Relaxed surfaces of Te2Al3Sb (P3m1)

Miller indices refer to the conventional cell with roughly a = 4.2 Å, c = 11.8 Å. A slab's termination, or an adsorbate's site, needn't be the most stable one. Unless it was free, the lattice is the bulk crystal's, which may come from another functional.

A (0001) slab (3 Al, 1 Sb and 2 Te atoms), relaxed in r2SCAN+rVV10 with the first 2 atoms held:
6
Lattice="4.1889 0 0 -2.0945 3.6277 0 0 0 22.8901" pbc="T T F"
Sb 0 2.418 10.924
Al 2.094 1.209 11.953
Te 0 0 7.149
Al 0 2.418 8.336
Al 2.094 1.209 14.52
Te 0 2.418 15.732

A (11-20) slab (18 Al, 6 Sb and 12 Te atoms), relaxed in r2SCAN+rVV10 with the first 12 atoms held:
36
Lattice="7.2554 0 0 0 12.1264 0 0 0 24.7523" pbc="T T F"
Te 0 1.292 11.329
Al 2.418 2.477 11.329
Sb 2.418 5.076 11.329
Al 4.837 6.105 11.329
Al 4.837 8.673 11.329
Te 2.418 9.902 11.329
Te 3.628 1.292 13.423
Al 6.046 2.477 13.423
Sb 6.046 5.076 13.423
Al 1.209 6.105 13.423
Al 1.209 8.673 13.423
Te 6.046 9.902 13.423
Sb 2.176 5.143 6.604
Te 7.213 1.367 7.124
Te 2.33 10.017 7.15
Al 2.022 2.782 7.619
Al 4.274 6.078 7.79
Al 4.281 8.628 7.95
Al 1.327 6.094 9.054
Te 3.599 1.356 9.211
Al 6.074 2.401 9.189
Al 1.255 8.7 9.166
Sb 6.132 5.014 9.252
Te 6.097 9.976 9.295
Te 7.227 1.356 15.541
Sb 2.505 5.014 15.5
Te 2.47 9.976 15.458
Al 2.447 2.401 15.563
Al 4.883 8.7 15.586
Al 4.954 6.094 15.698
Al 0.653 8.628 16.802
Al 0.647 6.078 16.962
Al 5.65 2.782 17.134
Te 3.585 1.367 17.629
Te 5.958 10.017 17.602
Sb 5.804 5.143 18.148

A (10-15) slab (36 Al, 12 Sb and 24 Te atoms), relaxed in r2SCAN+rVV10 with the first 28 atoms held:
72
Lattice="8.3778 0 0 2.0945 21.8187 0 0 0 26.5215" pbc="T T F"
Al 4.189 16.159 11.172
Al 8.378 16.159 11.172
Sb 2.094 20.619 11.317
Sb 6.283 20.619 11.317
Te 4.189 13.489 11.531
Te 8.378 13.489 11.531
Al 4.189 20.185 12.844
Al 8.378 20.185 12.844
Al 4.189 2.81 12.962
Al 8.378 2.81 12.962
Al 2.094 13.143 13.189
Al 6.283 13.143 13.189
Te 2.094 4.498 13.312
Te 6.283 4.498 13.312
Sb 4.189 17.603 13.333
Sb 8.378 17.603 13.333
Te 2.094 10.473 13.547
Te 6.283 10.473 13.547
Al 2.094 17.17 14.86
Al 6.283 17.17 14.86
Al 4.189 21.612 14.979
Al 8.378 21.612 14.979
Al 4.189 10.127 15.205
Al 8.378 10.127 15.205
Te 4.189 1.482 15.329
Te 8.378 1.482 15.329
Sb 2.094 14.587 15.349
Sb 6.283 14.587 15.349
Sb 8.35 5.665 7.032
Te 8.254 19.4 7.577
Te 3.874 19.914 7.769
Te 2.175 9.294 7.895
Te 6.487 9.596 8.164
Al 8.441 7.859 8.606
Sb 6.483 1.621 8.791
Al 7.021 4.265 8.793
Al 1.46 4.549 8.938
Al 4.329 8.568 8.946
Sb 2.406 2.071 9.046
Al 0.492 0.226 9.094
Al 6.179 19.247 9.102
Al 1.842 18.989 9.228
Te 2.087 16.34 9.545
Te 6.238 16.53 9.568
Al 8.426 2.652 10.459
Al 4.442 1.419 10.719
Al 6.582 5.625 10.944
Al 2.174 5.825 10.986
Te 4.398 7.293 11.233
Te 8.477 7.509 11.28
Te 8.153 7.458 15.375
Te 4.043 7.517 15.532
Al 8.385 14.082 16.852
Al 4.185 14.241 16.879
Al 1.773 6.958 17.017
Al 2.134 18.68 16.969
Al 6.25 18.686 16.966
Al 6.173 7.592 17.229
Te 8.382 20.331 17.344
Te 4.191 20.381 17.383
Sb 4.291 11.601 17.477
Te 2.25 4.472 17.572
Sb 8.519 11.464 17.55
Al 6.351 10.043 17.893
Al 4.187 16.469 18.071
Al 2.307 10.145 18.352
Al 8.383 16 18.563
Al 3.718 6.088 18.881
Te 6.233 5.826 19.099
Te 2.055 17.386 19.425
Te 6.326 17.385 19.415
Sb 1.836 7.917 19.52

A (10-15) slab (36 Al, 12 Sb and 24 Te atoms), relaxed in r2SCAN+rVV10 with the first 28 atoms held:
72
Lattice="8.3778 0 0 2.0945 21.8187 0 0 0 26.5215" pbc="T T F"
Al 4.189 16.159 11.172
Al 8.378 16.159 11.172
Sb 2.094 20.619 11.317
Sb 6.283 20.619 11.317
Te 4.189 13.489 11.531
Te 8.378 13.489 11.531
Al 4.189 20.185 12.844
Al 8.378 20.185 12.844
Al 4.189 2.81 12.962
Al 8.378 2.81 12.962
Al 2.094 13.143 13.189
Al 6.283 13.143 13.189
Te 2.094 4.498 13.312
Te 6.283 4.498 13.312
Sb 4.189 17.603 13.333
Sb 8.378 17.603 13.333
Te 2.094 10.473 13.547
Te 6.283 10.473 13.547
Al 2.094 17.17 14.86
Al 6.283 17.17 14.86
Al 4.189 21.612 14.979
Al 8.378 21.612 14.979
Al 4.189 10.127 15.205
Al 8.378 10.127 15.205
Te 4.189 1.482 15.329
Te 8.378 1.482 15.329
Sb 2.094 14.587 15.349
Sb 6.283 14.587 15.349
Sb 8.419 5.578 7.03
Te 8.258 19.45 7.584
Te 3.866 19.863 7.75
Te 2.054 9.416 8.029
Te 6.379 9.396 7.95
Al 8.402 7.8 8.57
Sb 6.508 1.641 8.837
Al 7.022 4.287 8.844
Al 1.526 4.511 8.912
Al 4.23 8.54 8.924
Sb 2.451 2.014 8.981
Al 0.512 0.198 9.055
Al 6.176 19.25 9.1
Al 1.837 18.983 9.234
Te 2.084 16.336 9.543
Te 6.24 16.532 9.562
Al 8.531 2.589 10.465
Al 4.454 1.418 10.717
Al 6.423 5.661 10.926
Al 2.083 5.819 10.991
Te 4.292 7.345 11.261
Te 8.376 7.492 11.257
Te 8.162 7.461 15.377
Te 4.052 7.516 15.54
Al 8.385 14.08 16.853
Al 4.186 14.221 16.874
Al 1.776 6.961 17.025
Al 2.123 18.682 16.971
Al 6.252 18.682 16.972
Al 6.185 7.588 17.239
Te 8.377 20.341 17.351
Te 4.188 20.377 17.388
Sb 4.299 11.588 17.485
Te 2.229 4.472 17.583
Sb 8.519 11.463 17.552
Al 6.359 10.033 17.92
Al 4.195 16.435 18.096
Al 2.308 10.143 18.359
Al 8.385 16.036 18.517
Al 3.726 6.077 18.876
Te 6.24 5.781 19.069
Te 2.066 17.396 19.429
Te 6.324 17.393 19.429
Sb 1.851 7.912 19.529

A (11-23) slab (18 Al, 6 Sb and 12 Te atoms), relaxed in r2SCAN+rVV10 with the first 16 atoms held:
36
Lattice="7.2554 0 0 3.6277 13.6576 0 0 0 27.5394" pbc="T T F"
Al 1.209 4.457 11.214
Al 2.418 0.273 11.405
Al 8.465 6.737 12.395
Sb 2.418 2.58 12.6
Te 7.255 11.914 12.719
Te 6.046 7.828 12.961
Al 4.837 3.494 13.074
Al 9.674 12.967 13.264
Al 4.837 5.773 14.255
Sb 6.046 1.616 14.46
Te 3.628 10.95 14.579
Te 2.418 6.865 14.82
Al 1.209 2.53 14.933
Al 6.046 12.003 15.124
Al 8.465 4.81 16.114
Sb 2.418 0.653 16.32
Te 7.221 1.071 7.159
Al 1.973 2.198 8.259
Sb 2.037 4.753 8.544
Te 3.584 0.211 8.999
Al 6.078 1.094 9.468
Al 4.211 5.009 9.895
Sb 6.072 3.399 10.703
Te 3.644 12.824 10.9
Te 9.525 8.795 11.117
Al 4.235 7.21 11.175
Te 7.209 10.088 16.428
Te 6.026 5.883 16.644
Al 9.306 11.52 16.643
Al 4.91 1.465 16.935
Al 4.86 3.837 18.029
Al 0.575 0.925 18.128
Te 2.463 5.055 18.508
Sb 9.386 13.138 18.654
Al 7.879 3.28 19.129
Te 5.924 4.216 20.41
